Relaxed structures: Pm-3m LaPb3(100) on Fm-3m TaN(100)

2 cells of LaPb3(100) on 5 of TaN(100), with [01-1] along [01-3]; the film is strained by −0.3% and −0.3% in the plane and +0.5% along its normal. The learned potential PET-MAD placed the film on the substrate, for up to three pairs of terminations. DFT then relaxed up to 6 Å on each side of the interface, with the rest of the substrate held and the rest of the film rigid, and the same atoms of each slab alone.

The interface (6 La, 30 N, 18 Pb and 30 Ta atoms), relaxed in r2SCAN+rVV10:
84
Lattice="3.1032 6.2063 0 -6.2063 3.1032 0 0 0 40.32" pbc="T T F"
N -3.381 3.003 6.842
N -0.277 3.003 6.842
N -3.381 6.106 6.842
N -0.277 6.106 6.842
N 2.826 6.106 6.842
Ta -1.831 1.448 7.203
Ta -4.934 4.551 7.203
Ta -1.831 4.551 7.203
Ta 1.272 4.551 7.203
Ta -1.831 7.654 7.203
Ta -3.341 3.025 9.129
Ta -0.238 3.025 9.129
Ta -3.341 6.128 9.129
Ta -0.238 6.128 9.129
Ta 2.865 6.128 9.129
N -1.789 1.476 9.38
N -4.892 4.58 9.38
N -1.789 4.58 9.38
N 1.314 4.58 9.38
N -1.789 7.683 9.38
N -3.404 3.011 11.383
N -0.301 3.011 11.383
N -3.404 6.114 11.383
N -0.301 6.114 11.383
N 2.802 6.114 11.383
Ta -1.844 1.462 11.594
Ta -4.947 4.565 11.594
Ta -1.844 4.565 11.594
Ta 1.259 4.565 11.594
Ta -1.844 7.668 11.594
Ta 0.041 0.091 13.58
Ta -3.092 3.195 13.582
Ta 0.049 3.182 13.581
Ta -3.075 6.294 13.585
Ta 0.011 6.305 13.575
N -1.541 1.633 13.875
N -1.543 4.726 13.892
N 1.565 4.755 13.877
N -1.554 7.842 13.942
N -4.644 4.735 13.958
N -0.07 0.041 15.844
N -3.147 3.124 15.831
N -0.019 3.109 15.833
N -0.136 6.273 15.808
N -3.181 6.26 15.877
Ta -1.633 1.557 16.063
Ta -1.609 4.647 16.101
Ta 1.417 4.726 16.071
Ta -4.707 4.676 16.192
Ta -1.645 7.793 16.174
Ta -0.249 3.148 18.128
Ta -3.14 6.194 18.124
Ta 0.145 6.25 18.108
Ta -6.12 3.126 18.155
Ta -3.269 3.162 18.154
N 1.53 4.635 18.239
N -1.594 1.595 18.296
N -1.597 4.747 18.317
N -4.755 4.789 18.53
N -1.551 7.706 18.511
Pb 1.788 5.576 20.832
Pb -1.927 3.774 20.871
La -1.275 7.255 21.045
La -5.068 5.212 21.069
Pb -1.608 1.56 23.382
Pb -0.046 4.679 23.469
Pb -4.713 3.118 23.612
Pb -3.154 6.217 23.609
La 0.722 2.341 26.067
Pb -2.381 3.893 26.067
Pb 2.273 5.444 26.067
La -0.83 6.996 26.067
Pb -1.606 1.565 28.54
Pb -4.709 3.117 28.54
Pb -0.054 4.669 28.54
Pb -3.157 6.22 28.54
La 0.717 2.337 30.878
La -0.834 6.992 30.878
Pb -2.38 3.888 31.385
Pb 2.275 5.439 31.385
Pb -1.61 1.557 33.653
Pb -4.707 3.12 33.656
Pb -0.052 4.671 33.656
Pb -3.162 6.211 33.653

The strained slab of Pm-3m LaPb3(100) alone (6 La and 18 Pb atoms), relaxed in r2SCAN+rVV10:
24
Lattice="3.1032 6.2063 0 -6.2063 3.1032 0 0 0 25.6" pbc="T T F"
Pb -2.546 3.779 6.455
Pb 2.109 5.33 6.455
La 0.557 2.227 6.699
La -0.994 6.882 6.699
Pb -1.769 1.452 8.937
Pb -4.872 3.004 8.937
Pb -0.218 4.555 8.937
Pb -3.321 6.106 8.937
La 0.56 2.227 11.469
Pb -2.543 3.779 11.469
Pb 2.111 5.33 11.469
La -0.992 6.882 11.469
Pb -1.767 1.451 13.942
Pb -4.871 3.003 13.942
Pb -0.216 4.555 13.942
Pb -3.319 6.106 13.942
La 0.556 2.223 16.28
La -0.996 6.878 16.28
Pb -2.542 3.774 16.787
Pb 2.113 5.325 16.787
Pb -1.772 1.443 19.055
Pb -4.868 3.006 19.058
Pb -0.214 4.557 19.058
Pb -3.323 6.097 19.055

The interface (6 La, 30 N, 18 Pb and 30 Ta atoms), relaxed in r2SCAN+rVV10:
84
Lattice="3.1032 6.2063 0 -6.2063 3.1032 0 0 0 40.32" pbc="T T F"
N -3.381 3.003 6.853
N -0.277 3.003 6.853
N -3.381 6.106 6.853
N -0.277 6.106 6.853
N 2.826 6.106 6.853
Ta -1.831 1.448 7.214
Ta -4.934 4.551 7.214
Ta -1.831 4.551 7.214
Ta 1.272 4.551 7.214
Ta -1.831 7.654 7.214
Ta -3.341 3.025 9.139
Ta -0.238 3.025 9.139
Ta -3.341 6.128 9.139
Ta -0.238 6.128 9.139
Ta 2.865 6.128 9.139
N -1.789 1.476 9.39
N -4.892 4.58 9.39
N -1.789 4.58 9.39
N 1.314 4.58 9.39
N -1.789 7.683 9.39
N -3.404 3.011 11.394
N -0.301 3.011 11.394
N -3.404 6.114 11.394
N -0.301 6.114 11.394
N 2.802 6.114 11.394
Ta -1.844 1.462 11.605
Ta -4.947 4.565 11.605
Ta -1.844 4.565 11.605
Ta 1.259 4.565 11.605
Ta -1.844 7.668 11.605
Ta 0.039 0.079 13.599
Ta -3.063 3.185 13.596
Ta 0.043 3.183 13.597
Ta -3.062 6.286 13.594
Ta 0.036 6.285 13.592
N -1.535 1.623 13.908
N -4.637 4.728 13.927
N -1.532 4.73 13.911
N 1.568 4.73 13.916
N -1.53 7.831 13.912
N -3.163 3.119 15.83
N -0.084 3.127 15.831
N -3.162 6.244 15.831
N 3.036 6.222 15.836
N -0.067 6.22 15.872
Ta -1.604 1.555 16.141
Ta 1.464 4.618 16.137
Ta -1.674 4.662 16.131
Ta -1.631 7.795 16.142
Ta -4.742 4.669 16.153
Ta -0.032 6.255 18.086
Ta -0.051 0.032 18.212
Ta -3.173 3.105 18.206
Ta -0.026 3.137 18.207
Ta -3.125 6.201 18.208
N -1.596 1.593 18.388
N -4.692 4.68 18.425
N -1.563 4.673 18.365
N 1.52 4.701 18.376
N -1.605 7.765 18.397
Pb -0.573 0.398 21.167
Pb -3.494 2.567 21.17
Pb 0.335 3.688 21.162
Pb -2.58 5.852 21.163
La -0.027 6.227 23.537
La -4.683 4.68 23.748
Pb -3.13 7.781 23.742
Pb -1.58 3.125 23.752
Pb -0.802 0.798 26.156
Pb -3.905 2.35 26.156
Pb 0.749 3.901 26.156
Pb -2.354 5.453 26.156
Pb -1.578 3.125 28.629
La -4.681 4.677 28.629
La -0.026 6.229 28.629
Pb -3.13 7.78 28.629
Pb -0.805 0.804 31.075
Pb -3.904 2.353 31.073
Pb 0.751 3.905 31.073
Pb -2.357 5.459 31.075
La -4.684 4.678 33.346
La -0.029 6.23 33.346
Pb -1.58 3.122 33.577
Pb -3.131 7.777 33.577

The strained slab of Pm-3m LaPb3(100) alone (6 La and 18 Pb atoms), relaxed in r2SCAN+rVV10:
24
Lattice="3.1032 6.2063 0 -6.2063 3.1032 0 0 0 25.6" pbc="T T F"
Pb -0.983 0.691 6.465
Pb -4.086 2.243 6.468
Pb 0.569 3.794 6.468
Pb -2.534 5.346 6.465
Pb -1.757 3.018 8.688
Pb -3.309 7.672 8.688
La -4.862 4.57 9.259
La -0.207 6.122 9.259
Pb -0.981 0.692 11.648
Pb -4.084 2.243 11.648
Pb 0.571 3.795 11.648
Pb -2.533 5.346 11.648
Pb -1.757 3.019 14.121
La -4.86 4.571 14.121
La -0.205 6.122 14.121
Pb -3.308 7.674 14.121
Pb -0.984 0.698 16.567
Pb -4.082 2.247 16.566
Pb 0.573 3.798 16.566
Pb -2.536 5.352 16.567
La -4.863 4.572 18.838
La -0.208 6.123 18.838
Pb -1.759 3.015 19.069
Pb -3.31 7.67 19.069
